Relaxed surfaces of ZnSb2 (I41/amd)

Miller indices refer to the conventional cell with roughly a = 4.4 Å, c = 19.1 Å. A slab's termination, or an adsorbate's site, needn't be the most stable one. Unless it was free, the lattice is the bulk crystal's, which may come from another functional.

A (001) slab (16 Sb and 8 Zn atoms), relaxed in r2SCAN:
24
Lattice="6.3118 0 0 0 6.3118 0 0 0 32.5694" pbc="T T F"
Zn 0 0 8.382
Sb 4.523 1.789 8.474
Sb 1.789 4.523 8.474
Sb 3.156 0 10.324
Sb 0 3.156 10.324
Zn 1.555 1.555 11.728
Zn 4.757 4.757 11.728
Sb 0 0 13.128
Sb 3.156 3.156 13.062
Sb 4.716 1.596 14.907
Sb 1.596 4.716 14.907
Zn 3.156 0 16.285
Zn 0 3.156 16.285
Sb 1.56 1.56 17.663
Sb 4.752 4.752 17.663
Sb 3.156 3.156 19.441
Sb 0 0 19.508
Zn 4.711 1.601 20.841
Zn 1.601 4.711 20.841
Sb 3.156 0 22.245
Sb 0 3.156 22.245
Sb 1.367 1.367 24.095
Sb 4.944 4.944 24.095
Zn 3.156 3.156 24.187

A (001) slab (8 Sb and 4 Zn atoms), relaxed in r2SCAN with the first 6 atoms held:
12
Lattice="4.4631 0 0 0 4.4631 0 0 0 31.1892" pbc="T T F"
Zn 0 2.232 11.712
Sb 0 0 13.093
Sb 2.232 0 14.904
Zn 2.232 2.232 16.285
Sb 0 2.232 17.665
Sb 0 0 19.477
Zn 0 0 7.253
Sb 2.232 0 8.484
Sb 2.232 2.232 10.344
Zn 2.232 0 20.857
Sb 2.232 2.232 22.302
Sb 0 2.232 24.086

A (103) slab (16 Sb and 8 Zn atoms), relaxed in r2SCAN:
24
Lattice="4.4631 0 0 -2.2316 11.3333 0 0 0 26.154" pbc="T T F"
Sb 2.232 8.597 6.864
Sb 0 4.995 7.234
Zn 2.232 1.012 7.853
Zn 2.232 6.173 7.983
Sb 0 2.346 8.077
Sb 0 9.772 8.248
Sb 2.232 5.838 10.629
Zn 0 9.657 10.889
Sb 0 2.251 10.952
Zn 2.232 3.432 11.693
Sb 2.232 10.812 11.66
Sb 0 7.201 11.818
Sb 2.232 3.336 14.336
Zn 0 7.105 14.461
Sb 2.232 11.059 14.494
Sb 2.232 8.287 15.202
Zn 2.232 0.88 15.265
Sb 0 4.7 15.525
Sb 2.232 0.766 17.906
Sb 2.232 8.192 18.077
Zn 0 4.364 18.171
Zn 0 9.526 18.301
Sb 2.232 5.542 18.92
Sb 0 1.94 19.29

A (105) slab (40 Sb and 20 Zn atoms), relaxed in r2SCAN with the first 20 atoms held:
60
Lattice="8.9263 0 0 -2.2316 14.4265 0 0 0 27.7183" pbc="T T F"
Zn 0 0.065 11.744
Zn 4.463 0.065 11.744
Sb 2.232 11.891 12.091
Sb 6.695 11.891 12.091
Sb 2.232 0.94 12.811
Sb 6.695 0.94 12.811
Sb 2.232 3.815 12.798
Sb 6.695 3.815 12.798
Sb 0 7.29 13.519
Sb 4.463 7.29 13.519
Zn 0 4.689 13.866
Zn 4.463 4.689 13.866
Zn 2.232 11.04 14.573
Zn 6.695 11.04 14.573
Sb 2.232 8.439 14.92
Sb 6.695 8.439 14.92
Sb 2.232 0.363 15.627
Sb 6.695 0.363 15.627
Sb 0 11.915 15.64
Sb 4.463 11.915 15.64
Sb 2.975 7.925 7.249
Sb 5.941 7.916 7.249
Sb 6.695 0.068 7.537
Sb 2.326 10.621 7.509
Sb 6.595 10.606 7.546
Sb -0.006 14.213 7.575
Zn 4.46 11.956 8.07
Zn 0.001 11.617 8.201
Sb 0.027 0.723 9.193
Sb 4.432 0.71 9.189
Zn 0.024 3.288 9.432
Zn 4.434 3.268 9.428
Sb 6.685 4.419 9.996
Sb 2.236 4.485 10.011
Sb 2.289 7.346 9.963
Sb 6.629 7.293 9.955
Sb 4.47 10.825 10.56
Sb -0.003 10.772 10.708
Zn -0.014 8.154 10.977
Zn 4.469 8.229 11.088
Sb -0.002 3.849 16.333
Sb 4.464 3.855 16.333
Zn 0 1.248 16.69
Zn 4.463 1.252 16.686
Zn 2.221 7.879 17.507
Zn 6.704 7.88 17.508
Sb 2.229 5.123 17.662
Sb 6.696 5.123 17.666
Sb 0 11.164 18.444
Sb 4.463 11.168 18.439
Sb 4.462 8.408 18.742
Sb 0 8.409 18.773
Zn 2.231 12.3 19
Zn 6.695 12.297 19.003
Sb 0 0.446 19.232
Sb 4.463 0.449 19.228
Zn 2.23 3.31 19.447
Zn 6.695 3.309 19.45
Sb 2.232 1.246 20.914
Sb 6.694 1.244 20.914
